Relaxed surfaces of Ca2YLiS3Se (Pnma)

Miller indices refer to the conventional cell with roughly a = 8.1 Å, b = 8.1 Å, c = 11.2 Å. A slab's termination, or an adsorbate's site, needn't be the most stable one. Unless it was free, the lattice is the bulk crystal's, which may come from another functional.

A (110) slab (16 Ca, 8 Li, 24 S, 8 Se and 8 Y atoms), relaxed in r2SCAN with the first 32 atoms held:
64
Lattice="11.2021 0 0 0 11.4643 0 0 0 24.5539" pbc="T T F"
Li 2.826 3.931 10.516
S 8.408 1.45 10.706
Ca 0.007 1.358 10.802
S 5.626 4.242 10.828
Y 8.394 4.225 10.811
Se 0.067 4.251 10.838
Ca 5.594 7.082 10.81
S 2.794 7.262 10.786
Ca 5.608 1.426 10.886
S 8.395 6.985 10.902
Ca 11.195 7.166 10.878
S 0.025 10.006 10.86
Y 2.793 10.023 10.877
Se 5.668 9.996 10.85
S 2.807 1.333 10.982
Li 8.428 10.317 11.172
Li 2.775 6.788 13.382
S 8.395 4.307 13.572
Y 2.808 1.416 13.743
S 5.576 1.398 13.726
Se 11.135 1.389 13.716
Ca 5.594 4.215 13.668
Se 5.534 7.108 13.704
Y 8.409 7.082 13.677
S 11.177 7.099 13.694
Ca 0.007 9.938 13.676
Ca 5.608 10.023 13.744
S 2.807 10.119 13.652
S 2.794 4.19 13.848
Ca 11.195 4.283 13.752
S 8.408 9.842 13.768
Li 8.376 1.709 14.038
Se 5.567 1.392 7.86
Se 11.188 7.131 7.866
S 8.413 10.105 7.911
S 11.16 1.386 7.96
Ca 0.017 4.205 7.968
S 2.808 4.344 8.029
Ca 5.6 4.302 8.024
S 5.51 7.118 7.97
Ca 5.635 9.939 7.975
Ca 11.187 10.041 8.043
Y 8.421 1.316 8.1
S 8.406 4.061 8.076
S 2.802 9.833 8.138
Y 2.812 7.078 8.182
Li 2.828 1.729 8.293
Li 8.477 7.635 8.393
Li 2.725 9.469 16.161
Li 8.374 3.911 16.26
S 8.4 7.272 16.416
Y 8.39 10.026 16.372
Ca 5.602 1.338 16.53
S 8.394 1.297 16.525
S 2.796 1.579 16.478
Y 2.781 4.324 16.454
Ca 0.015 7.063 16.511
Ca 11.185 1.435 16.586
S 0.042 4.255 16.594
S 2.789 7 16.643
Ca 5.567 7.166 16.578
S 5.692 9.987 16.584
Se 5.635 4.248 16.694
Se 0.014 9.973 16.688

A (001) slab (8 Ca, 4 Li, 12 S, 4 Se and 4 Y atoms), relaxed in r2SCAN with the first 16 atoms held:
32
Lattice="8.0935 0 0 0 8.1195 0 0 0 23.7949" pbc="T T F"
Se 4.056 2.03 10.409
Ca 6.124 0.006 10.47
S 0.022 2.03 10.501
Ca 1.969 4.066 10.483
Ca 6.124 4.054 10.47
Se 4.038 6.09 10.544
S 8.071 6.09 10.452
Ca 1.969 8.114 10.483
S 2.08 0.139 13.283
S 6.127 0.139 13.271
Y 0.047 2.03 13.269
Y 4.094 2.03 13.285
S 2.08 3.921 13.283
S 6.127 3.921 13.271
Li 3.584 6.09 13.303
Li 7.631 6.09 13.251
S 5.985 4.257 7.649
S 5.985 7.923 7.649
S 1.925 4.254 7.664
S 1.925 7.925 7.664
Li 4.899 2.03 7.819
Y 3.967 6.09 7.777
Y 8.016 6.09 7.787
Li 0.83 2.03 7.887
S 4.055 2.03 16.038
Ca 2.069 4.12 16.011
Ca 6.003 4.123 16.001
S 4.021 6.09 16.031
Ca 2.069 8.06 16.011
Ca 6.003 8.056 16.001
Se 0.003 2.03 16.172
Se 8.07 6.09 16.191

A (320) slab (40 Ca, 20 Li, 60 S, 20 Se and 20 Y atoms), relaxed in r2SCAN with the first 70 atoms held:
160
Lattice="11.2021 0 0 0 29.2463 0 0 0 28.7666" pbc="T T F"
Y 8.409 6.144 12.097
Se 5.534 6.165 12.129
S 11.177 6.158 12.118
Se 5.668 20.798 12.144
S 0.025 20.806 12.155
Y 2.793 20.819 12.175
Li 8.428 21.05 12.522
Ca 0.007 23.579 12.65
S 8.408 23.688 12.574
S 8.408 8.833 12.728
Ca 0.007 8.946 12.656
Ca 5.608 9.015 12.74
S 2.807 9.128 12.669
Ca 5.608 23.629 12.746
S 2.807 23.519 12.822
Li 2.826 26.158 12.874
S 5.626 26.402 13.241
Y 8.394 26.388 13.221
Y 2.808 11.817 13.299
S 5.576 11.804 13.279
Se 11.135 11.796 13.267
Se 0.067 26.409 13.252
Li 8.376 12.047 13.645
S 8.395 14.686 13.697
S 2.794 0.126 13.792
Ca 5.594 14.576 13.773
Ca 5.594 29.19 13.78
Ca 11.195 0.013 13.863
S 2.794 14.517 13.946
Ca 11.195 14.627 13.87
S 8.395 29.078 13.851
Li 2.775 17.156 13.998
Y 8.409 17.386 14.344
S 0.025 2.801 14.402
Y 2.793 2.815 14.422
Se 5.668 2.794 14.391
Se 5.534 17.407 14.376
S 11.177 17.4 14.365
Li 8.428 3.045 14.769
S 8.408 5.684 14.821
Ca 0.007 5.574 14.897
Ca 0.007 20.188 14.903
S 2.807 20.37 14.915
Ca 5.608 5.624 14.993
S 8.408 20.075 14.975
Ca 5.608 20.257 14.987
S 2.807 5.515 15.069
Li 2.826 8.154 15.121
Se 0.067 8.405 15.499
S 5.626 8.397 15.488
Y 8.394 8.384 15.468
S 5.576 23.045 15.526
Se 11.135 23.038 15.514
Y 2.808 23.059 15.546
Li 8.376 23.289 15.892
S 8.395 25.928 15.944
Ca 5.594 11.186 16.027
S 2.794 11.368 16.039
Ca 5.594 25.818 16.02
S 8.395 11.073 16.098
Ca 11.195 11.255 16.11
Ca 11.195 25.869 16.117
S 2.794 25.759 16.193
Li 2.775 28.398 16.245
S 0.025 14.043 16.649
Se 5.668 14.036 16.638
Se 5.534 28.649 16.623
Y 8.409 28.628 16.591
S 11.177 28.642 16.612
Y 2.793 14.057 16.669
Se 5.539 27.621 7.604
S 0.232 27.665 7.669
Y 2.807 27.854 7.976
Ca 11.148 1.132 8.196
Li 8.172 28.049 8.244
Ca 5.632 1.222 8.292
S 8.383 1.266 8.274
S 2.808 1.168 8.395
Se 0.013 4.001 8.643
S 5.668 3.967 8.766
Y 8.385 3.857 8.985
Li 2.776 4.182 9.174
Ca 5.584 6.71 9.314
S 8.397 6.56 9.404
Ca -0.001 6.8 9.383
S 2.791 6.861 9.392
Se 5.608 9.597 9.78
S 0.099 9.57 9.882
Y 2.79 9.486 10.074
Li 8.329 9.964 10.405
Ca 11.148 12.32 10.441
S 8.392 12.483 10.41
Ca 11.105 27.157 10.352
Ca 5.64 12.398 10.529
S 2.811 27.166 10.499
Ca 5.675 27.19 10.466
S 2.802 12.245 10.589
S 8.384 27.178 10.553
Se 0.036 15.187 10.896
Li 8.38 0.444 10.98
S 5.541 0.623 11.043
Se 11.175 0.641 11.039
S 5.637 15.15 10.992
Y 2.811 0.659 11.119
Y 8.382 15.082 11.119
Li 2.786 14.917 11.282
Ca 5.612 3.357 11.542
Ca 11.199 3.431 11.604
S 8.408 3.461 11.587
S 8.395 17.772 11.631
Ca 5.545 17.93 11.562
Ca 0.032 18.024 11.636
S 2.79 18.2 11.566
S 2.798 3.362 11.674
Li 2.77 6.081 11.79
Li 8.433 14.12 16.976
Ca 11.17 2.177 17.131
S 2.807 2.429 17.136
S 8.404 16.839 17.093
S 8.412 2.001 17.2
Ca 5.657 2.271 17.205
S 2.794 16.74 17.179
Ca 0.003 16.77 17.163
Ca 5.59 16.844 17.224
Li 8.416 5.284 17.484
Y 2.82 5.119 17.647
Y 8.391 19.542 17.648
Se 0.027 19.56 17.727
S 5.661 19.578 17.723
S 5.565 5.051 17.775
Li 2.822 19.757 17.786
Se 11.166 5.014 17.871
Ca 5.562 7.803 18.238
S 8.4 7.956 18.178
S 2.818 22.269 18.214
Ca 0.054 7.881 18.325
Ca 5.527 22.257 18.301
S 8.391 22.281 18.268
S 2.81 7.718 18.357
Li 2.873 10.237 18.361
Ca 0.097 22.29 18.415
Y 8.412 10.715 18.692
S 11.103 10.631 18.885
Se 5.594 10.604 18.986
S 8.411 13.34 19.375
Ca 0.001 13.4 19.384
S 2.805 13.641 19.362
Ca 5.618 13.491 19.453
Li 8.426 16.019 19.592
Y 2.817 16.344 19.781
S 5.534 16.234 20.001
Se 11.189 16.2 20.124
S 8.394 19.033 20.372
S 2.819 18.935 20.492
Ca 5.57 18.979 20.475
Li 3.03 21.399 20.523
Ca 0.055 19.069 20.571
Y 8.395 21.593 20.791
S 10.97 21.782 21.097
Se 5.663 21.826 21.162

A (320) slab (40 Ca, 20 Li, 60 S, 20 Se and 20 Y atoms), relaxed in r2SCAN with the first 58 atoms held:
160
Lattice="11.2021 0 0 0 29.2463 0 0 0 26.5197" pbc="T T F"
Li 8.376 0.805 11.398
Ca 5.594 3.335 11.526
S 8.395 3.444 11.45
Ca 5.594 17.948 11.533
S 2.794 18.13 11.545
Ca 11.195 3.385 11.623
S 8.395 17.836 11.604
Ca 11.195 18.018 11.616
S 2.794 3.275 11.699
Li 2.775 5.914 11.751
Y 8.409 6.144 12.097
Se 5.534 6.165 12.129
S 11.177 6.158 12.118
Se 5.668 20.798 12.144
S 0.025 20.806 12.155
Y 2.793 20.819 12.175
Li 8.428 21.05 12.522
Ca 0.007 23.579 12.65
S 8.408 23.688 12.574
S 8.408 8.833 12.728
Ca 0.007 8.946 12.656
Ca 5.608 9.015 12.74
S 2.807 9.128 12.669
Ca 5.608 23.629 12.746
S 2.807 23.519 12.822
Li 2.826 26.158 12.874
S 5.626 26.402 13.241
Y 8.394 26.388 13.221
Y 2.808 11.817 13.299
S 5.576 11.804 13.279
Se 11.135 11.796 13.267
Se 0.067 26.409 13.252
Li 8.376 12.047 13.645
S 8.395 14.686 13.697
S 2.794 0.126 13.792
Ca 5.594 14.576 13.773
Ca 5.594 29.19 13.78
Ca 11.195 0.013 13.863
S 2.794 14.517 13.946
Ca 11.195 14.627 13.87
S 8.395 29.078 13.851
Li 2.775 17.156 13.998
Y 8.409 17.386 14.344
S 0.025 2.801 14.402
Y 2.793 2.815 14.422
Se 5.668 2.794 14.391
Se 5.534 17.407 14.376
S 11.177 17.4 14.365
Li 8.428 3.045 14.769
S 8.408 5.684 14.821
Ca 0.007 5.574 14.897
Ca 0.007 20.188 14.903
S 2.807 20.37 14.915
Ca 5.608 5.624 14.993
S 8.408 20.075 14.975
Ca 5.608 20.257 14.987
S 2.807 5.515 15.069
Li 2.826 8.154 15.121
Se 5.553 27.706 7.512
S 0.269 27.71 7.574
Y 2.826 27.889 7.915
S 2.816 16.006 8.099
Ca 11.135 1.11 8.215
S 8.384 1.298 8.179
Ca 11.177 16.004 8.19
Li 8.134 28.122 8.186
Ca 5.646 1.221 8.309
S 8.392 15.909 8.288
Ca 5.627 16.037 8.264
S 2.812 1.198 8.428
Se 0.025 3.978 8.647
Se 0.011 18.704 8.661
S 5.651 3.961 8.751
S 5.51 18.644 8.774
Y 8.385 3.873 8.876
Y 2.817 18.559 8.962
Li 2.782 4.012 9.108
Li 8.415 18.369 9.116
S 8.411 21.541 9.215
Ca 5.574 6.681 9.309
Ca 5.696 21.349 9.324
S 8.397 6.565 9.395
Ca 0.01 6.76 9.383
S 2.793 6.815 9.393
Ca 11.131 21.44 9.414
S 2.803 21.284 9.466
Se 5.611 9.551 9.761
Se 5.548 24.152 9.838
S 0.097 9.517 9.865
S 11.159 24.13 9.914
Y 8.416 24.053 9.975
Y 2.791 9.43 10.072
Li 2.852 23.735 10.226
Ca 11.192 26.898 10.231
Li 2.822 14.821 10.32
Li 8.33 9.884 10.387
S 8.401 26.825 10.441
Ca 5.625 26.979 10.363
S 2.815 27.146 10.445
S 2.805 12.197 10.536
Ca 11.135 12.199 10.487
S 8.393 12.4 10.493
Ca 5.656 12.287 10.575
Y 8.385 15.076 10.844
Se 0.084 15.11 10.883
S 5.595 15.108 10.875
Se 11.14 0.544 11.046
Y 2.81 0.588 11.109
S 5.576 0.557 11.059
Y 8.392 8.371 15.41
Se 0.062 8.415 15.474
S 5.626 8.402 15.461
S 5.607 23.098 15.645
Se 11.118 23.096 15.637
Y 2.817 23.13 15.676
Ca 5.546 25.919 15.945
S 2.809 25.805 16.026
Ca 0.067 26.007 16.033
S 8.397 26.008 15.984
S 8.387 11.059 16.075
S 2.802 11.381 16.079
Li 2.872 28.321 16.133
Ca 5.577 11.226 16.156
Li 8.38 23.385 16.199
Ca 0.01 11.307 16.289
Li 8.35 14.471 16.294
Y 8.411 28.775 16.448
Y 2.786 14.153 16.545
S 0.043 14.076 16.606
Se 5.654 14.054 16.682
S 11.105 28.689 16.655
Se 5.591 28.654 16.759
S 8.409 2.144 17.127
Ca 11.193 2.199 17.137
S 2.805 2.394 17.124
Ca 0.072 16.766 17.106
S 8.399 16.921 17.054
Ca 5.628 2.278 17.211
Ca 5.506 16.857 17.195
S 2.791 16.665 17.305
Li 8.42 4.947 17.412
Li 2.787 19.836 17.404
Y 2.817 5.086 17.643
Y 8.385 19.646 17.558
S 5.692 19.561 17.746
S 5.551 4.998 17.769
Se 11.178 4.981 17.872
Se 11.191 19.502 17.858
S 8.39 7.761 18.092
Ca 5.557 7.738 18.211
S 2.81 22.297 18.232
S 2.818 7.661 18.341
Ca 0.067 7.849 18.305
Li 3.068 10.083 18.334
Ca 0.025 22.201 18.33
Ca 5.575 22.168 18.256
S 8.386 22.2 18.42
Y 8.376 10.316 18.605
S 10.933 10.495 18.946
Se 5.649 10.5 19.007

A (011) slab (16 Ca, 8 Li, 24 S, 8 Se and 8 Y atoms), relaxed in r2SCAN:
64
Lattice="8.0935 0 0 0 13.8352 0 0 0 28.4788" pbc="T T F"
Ca 6.253 4.842 8.012
Ca 5.887 11.76 8.012
Li 0.076 1.462 8.646
Li 3.97 8.379 8.646
Se 4.042 5.96 9.117
Se 0.005 12.878 9.117
S 6.169 2.584 9.358
S 8.076 5.928 9.436
S 5.971 9.502 9.358
S 4.064 12.845 9.436
S 1.939 2.568 9.479
S 2.108 9.485 9.479
Ca 2.084 0.214 10.923
Y 3.985 3.623 10.871
Ca 1.963 7.132 10.923
Y 0.062 10.541 10.871
Ca 6.022 0.203 10.987
Y 0.059 3.753 11.034
Ca 6.118 7.121 10.987
Y 3.988 10.67 11.034
S 2.119 4.807 12.492
S 5.972 4.764 12.465
S 1.928 11.725 12.492
S 6.169 11.682 12.465
S 4.05 1.443 12.56
S 8.09 8.361 12.56
Se 8.091 1.355 12.653
Se 4.049 8.273 12.653
Li 4.081 5.81 13.911
Li 8.059 12.728 13.911
Ca 5.999 2.621 14.228
Ca 6.141 9.539 14.228
Ca 2.095 2.604 14.251
Ca 1.952 9.522 14.251
Li 0.034 6.332 14.568
Li 4.013 13.25 14.568
Se 0.003 3.87 15.826
Se 4.044 10.787 15.826
S 4.044 3.782 15.919
S 0.003 10.7 15.919
S 5.974 0.418 15.986
S 2.122 0.461 16.014
S 6.166 7.336 15.986
S 1.925 7.378 16.014
Y 8.035 1.472 17.444
Y 4.106 8.39 17.444
Ca 2.072 5.022 17.491
Ca 1.975 11.939 17.491
Y 4.109 1.602 17.607
Ca 6.009 5.011 17.556
Y 8.032 8.52 17.607
Ca 6.131 11.928 17.556
S 6.155 2.657 18.999
S 4.029 6.215 19.043
S 5.986 9.575 18.999
S 0.017 13.133 19.043
S 1.924 2.641 19.121
S 2.122 9.559 19.121
Se 8.088 6.182 19.361
Se 4.052 13.1 19.361
Li 8.017 3.763 19.833
Li 4.123 10.681 19.833
Ca 1.841 0.383 20.467
Ca 2.206 7.3 20.467

A (011) slab (24 Ca, 12 Li, 36 S, 12 Se and 12 Y atoms), relaxed in r2SCAN:
96
Lattice="8.0935 0 0 0 13.8352 0 0 0 35.053" pbc="T T F"
Ca 6.251 4.841 8.016
Ca 5.89 11.759 8.016
Li 0.081 1.461 8.658
Li 3.965 8.379 8.658
Se 4.039 5.958 9.123
Se 0.007 12.875 9.123
S 6.169 2.584 9.362
S 8.076 5.929 9.435
S 5.971 9.502 9.362
S 4.065 12.846 9.435
S 1.945 2.569 9.484
S 2.102 9.486 9.484
Ca 2.087 0.214 10.927
Y 3.987 3.625 10.883
Ca 1.96 7.131 10.927
Y 0.06 10.543 10.883
Ca 6.023 0.201 10.991
Y 0.061 3.755 11.038
Ca 6.117 7.119 10.991
Y 3.986 10.673 11.038
S 2.119 4.806 12.499
S 5.978 4.766 12.475
S 1.928 11.724 12.499
S 6.162 11.684 12.475
Se 0 1.354 12.645
S 4.052 1.437 12.567
Se 4.046 8.272 12.645
S 8.089 8.354 12.567
Li 4.088 5.833 13.956
Li 8.052 12.751 13.956
Ca 2.092 2.598 14.243
Ca 6.009 2.607 14.232
Ca 1.955 9.516 14.243
Ca 6.132 9.525 14.232
Li 8.089 6.298 14.543
Li 4.051 13.216 14.543
Se 0.003 3.851 15.829
Se 4.044 10.768 15.829
S 4.049 3.781 15.909
S 8.092 10.699 15.909
S 2.084 0.426 15.998
S 6.018 0.424 15.996
S 1.962 7.343 15.998
S 6.122 7.341 15.996
Y 0.004 1.502 17.491
Ca 2.071 4.995 17.527
Ca 6.023 4.995 17.526
Y 4.042 8.42 17.491
Ca 1.976 11.913 17.527
Ca 6.118 11.912 17.526
Y 4.051 1.57 17.562
Y 8.089 8.488 17.562
S 1.972 2.649 19.057
S 6.131 2.647 19.055
S 4.045 6.209 19.144
S 2.075 9.566 19.057
S 6.009 9.564 19.055
S 0.002 13.127 19.144
Se 8.09 6.139 19.224
Se 4.05 13.057 19.224
Li 0.005 3.692 20.51
Li 4.042 10.61 20.51
Ca 1.962 0.465 20.821
Ca 6.139 0.474 20.81
Ca 2.085 7.383 20.821
Ca 6.001 7.392 20.81
Li 4.005 4.157 21.097
Li 0.041 11.075 21.097
Se 4.047 1.718 22.408
Se 0 8.636 22.408
S 0.005 1.636 22.486
S 4.042 8.554 22.486
S 2.115 5.224 22.578
S 5.975 5.184 22.554
S 1.932 12.142 22.578
S 6.166 12.101 22.554
Y 8.033 6.235 24.015
Y 4.107 13.153 24.015
Ca 1.976 2.871 24.062
Ca 6.133 2.859 24.126
Ca 2.071 9.789 24.062
Ca 6.007 9.777 24.126
Y 4.106 6.365 24.17
Y 8.034 13.283 24.17
S 5.992 0.504 25.569
S 0.018 4.061 25.618
S 6.149 7.422 25.569
S 4.029 10.979 25.618
S 2.122 0.488 25.691
S 1.924 7.406 25.691
Se 4.054 4.033 25.93
Se 8.086 10.95 25.93
Li 4.128 1.611 26.395
Li 8.012 8.529 26.395
Ca 1.843 5.149 27.037
Ca 2.204 12.066 27.037

A (231) slab (40 Ca, 20 Li, 60 S, 20 Se and 20 Y atoms), relaxed in r2SCAN with the first 56 atoms held:
160
Lattice="16.0286 0 0 4.4575 20.8221 0 0 0 26.3805" pbc="T T F"
S 11.167 3.995 11.391
S 5.373 14.414 11.393
S 3.087 3.927 11.455
S 7.226 3.998 11.519
S 15.218 3.968 11.543
S 13.339 14.33 11.453
Se 17.398 14.463 11.544
Se 9.375 14.451 11.554
Li 5.492 6.218 11.83
Li 15.699 16.664 11.84
Ca 9.228 5.886 12.12
Ca 17.227 5.892 12.114
Ca 11.511 16.37 12.061
Ca 19.51 16.376 12.055
Li 13.039 5.598 12.335
Li 7.217 16.045 12.345
Se 3.335 7.811 12.621
Se 11.34 7.799 12.63
S 13.52 18.294 12.631
S 15.4 7.932 12.722
S 5.483 18.264 12.656
S 9.623 18.335 12.72
S 7.336 7.848 12.782
S 17.571 18.268 12.784
Ca 5.362 9.807 13.155
Y 9.311 9.751 13.217
Ca 13.373 9.819 13.167
Y 17.373 9.813 13.166
Ca 7.536 20.145 13.214
Y 11.598 20.214 13.163
Ca 15.547 20.158 13.226
Y 19.565 20.151 13.214
S 9.116 1.294 13.599
S 3.339 11.697 13.596
S 1.052 1.21 13.658
S 11.287 11.63 13.661
S 7.389 11.67 13.749
S 15.426 11.7 13.725
Se 5.112 1.344 13.75
Se 13.117 1.332 13.76
Li 3.413 3.545 14.046
Li 13.692 13.92 14.036
Ca 7.224 3.256 14.26
Ca 15.254 3.25 14.267
Ca 9.398 13.595 14.319
Ca 17.428 13.589 14.326
Li 5.21 13.3 14.54
Li 10.96 2.925 14.551
S 1.234 5.175 14.837
Se 3.511 15.501 14.836
Se 11.535 15.513 14.826
S 9.225 5.145 14.862
S 13.365 5.216 14.926
S 7.571 15.635 14.928
S 5.285 5.148 14.99
S 15.536 15.551 14.987
Ca 11.242 1.327 7.777
Ca 13.324 11.62 7.869
Se 15.409 13.356 8.036
Se 7.341 13.455 8.036
S 13.063 3.088 8.168
Li 7.051 1.642 8.345
S 9.205 2.942 8.291
S 5.223 3.075 8.275
S 1.221 3.051 8.426
Li 17.536 12.035 8.364
S 11.508 13.394 8.368
S 3.346 13.469 8.386
Ca 15.215 4.788 8.846
Ca 9.341 15.276 8.768
Ca 17.475 15.4 8.844
Ca 7.109 4.907 8.863
Y 11.266 4.916 8.945
Y 5.451 15.199 8.875
Y 3.213 4.711 8.953
Y 13.421 15.259 9.015
S 13.171 6.731 9.168
Se 9.21 6.802 9.207
Se 17.245 6.808 9.223
S 7.345 17.089 9.291
S 11.504 17.084 9.304
S 15.348 17.085 9.282
S 19.496 17.198 9.328
S 5.167 6.704 9.388
Ca 3.336 8.644 9.881
Ca 11.296 8.598 9.948
Ca 5.51 18.96 9.925
Ca 13.455 18.916 9.98
Li 6.907 8.469 10.093
Se 11.152 0.098 10.248
Li 15.071 8.008 10.251
S 13.292 10.576 10.323
Li 8.989 18.605 10.26
Li 17.907 18.94 10.292
Se 3.123 0.051 10.413
S 7.26 0.274 10.433
S 17.479 10.686 10.438
S 5.316 10.51 10.49
S 15.148 0.086 10.605
S 9.43 10.53 10.628
Ca 7.348 12.408 10.711
Y 1.137 2.017 10.855
Ca 5.107 2.079 10.874
Ca 13.257 2.101 10.911
Y 3.489 12.5 10.892
Y 9.156 2.131 10.988
Y 11.298 12.461 10.995
Ca 15.398 12.463 11.007
Y 7.296 7.012 15.393
Ca 5.511 17.502 15.373
Y 9.612 17.504 15.385
Ca 3.195 7.042 15.469
Ca 11.345 7.064 15.507
Y 15.315 7.126 15.525
Y 17.42 17.465 15.488
Ca 13.561 17.557 15.67
S 17.333 9.056 15.775
S 11.479 19.435 15.753
S 9.192 8.868 15.947
S 19.459 19.279 15.943
S 15.593 19.455 15.89
Se 13.329 9.092 15.968
Li 1.381 1.134 16.13
Se 5.3 9.045 16.133
Li 3.002 11.025 16.089
Li 11.921 11.36 16.12
S 7.617 19.389 16.058
Li 9.545 0.673 16.287
Ca 5.156 0.545 16.433
Ca 7.455 11.049 16.4
Ca 13.115 0.499 16.499
Ca 15.399 11.005 16.456
S 11.284 2.438 16.993
S 17.442 12.767 17.053
S 5.561 12.88 17.098
S 9.405 12.881 17.076
S 13.564 12.876 17.089
Se 7.242 2.34 17.174
Se 15.235 2.334 17.157
S 3.281 2.412 17.212
Y 5.186 4.226 17.435
Y 13.239 4.432 17.428
Y 7.488 14.706 17.365
Ca 9.343 4.236 17.517
Ca 1.237 4.355 17.534
Ca 3.435 14.565 17.537
Y 15.458 14.766 17.506
Ca 11.569 14.689 17.612
S 15.231 6.092 17.954
Li 9.401 7.501 18.036
S 17.563 16.495 17.994
S 9.402 16.57 18.013
Li 19.402 17.93 18.017
S 11.229 6.067 18.106
S 7.247 6.2 18.09
S 3.389 6.055 18.212
Se 13.568 16.51 18.345
Se 5.5 16.609 18.344
Ca 7.585 18.345 18.511
Ca 5.21 7.816 18.604
